Relaxed surfaces of HO5Cd2Hg2CaCl (C2/m)

Miller indices refer to the conventional cell with roughly a = 6.2 Å, b = 3.6 Å, c = 35.3 Å, beta = 95.4°. A slab's termination, or an adsorbate's site, needn't be the most stable one. Unless it was free, the lattice is the bulk crystal's, which may come from another functional.

A (001) slab (2 Ca, 4 Cd, 2 Cl, 2 H, 4 Hg and 10 O atoms), relaxed in r2SCAN+rVV10:
24
Lattice="3.5393 0 0 -1.763 3.069 0 0 0 46.6948" pbc="T T F"
Cl 0.7 1.643 7.51
Ca 2.465 0.622 9.175
O -1.085 2.677 10.333
Hg -0.5 2.338 12.19
O 0.079 2.003 14.054
Cd 1.853 0.976 15.173
O -1.673 3.017 16.295
Hg -1.024 2.641 18.133
O -0.379 2.268 19.972
Cd 1.398 1.239 21.098
O 3.167 0.215 22.178
H 3.165 0.217 23.144
H -0.373 2.264 23.551
O -0.375 2.266 24.517
Cd 1.394 1.242 25.596
O 3.17 0.214 26.723
Hg -1.486 2.909 28.562
O -0.837 2.533 30.4
Cd 0.939 1.505 31.522
O 2.713 0.478 32.64
Hg 3.292 0.143 34.505
O -1.426 2.874 36.362
Ca 0.326 1.86 37.52
Cl 2.092 0.838 39.185

A (001) slab (4 Ca, 8 Cd, 4 Cl, 4 H, 8 Hg and 20 O atoms), relaxed in r2SCAN+rVV10 with the first 26 atoms held:
48
Lattice="3.5393 0 0 -1.763 3.069 0 0 0 81.4185" pbc="T T F"
H 3.165 0.217 23.144
H -0.373 2.264 23.551
O -0.375 2.266 24.517
Cd 1.394 1.242 25.596
O 3.17 0.214 26.723
Hg -1.486 2.909 28.562
O -0.837 2.533 30.4
Cd 0.939 1.505 31.522
O 2.713 0.478 32.64
Hg 3.292 0.143 34.505
O -1.426 2.874 36.362
Ca 0.326 1.86 37.52
Cl 2.092 0.838 39.185
Cl -1.443 2.884 42.234
Ca 0.322 1.862 43.898
O 2.074 0.848 45.057
Hg 2.659 0.51 46.914
O 3.238 0.175 48.778
Cd -0.291 2.217 49.897
O 1.485 1.189 51.019
Hg 2.135 0.813 52.857
O 2.78 0.439 54.696
Cd -0.745 2.48 55.822
O 1.024 1.456 56.901
H 1.021 1.458 57.868
H 2.786 0.436 58.275
Cl 0.7 1.643 7.51
Ca 2.465 0.622 9.175
O -1.085 2.677 10.333
Hg -0.5 2.338 12.19
O 0.079 2.003 14.054
Cd 1.853 0.976 15.173
O -1.673 3.017 16.295
Hg -1.024 2.641 18.133
O -0.379 2.268 19.972
Cd 1.398 1.239 21.098
O 3.167 0.215 22.178
O 2.783 0.437 59.241
Cd -0.75 2.483 60.32
O 1.027 1.454 61.446
Hg 1.672 1.081 63.286
O 2.322 0.705 65.123
Cd -1.204 2.746 66.246
O 0.57 1.719 67.364
Hg 1.148 1.384 69.229
O 1.733 1.045 71.085
Ca 3.485 0.031 72.244
Cl -0.052 2.079 73.909
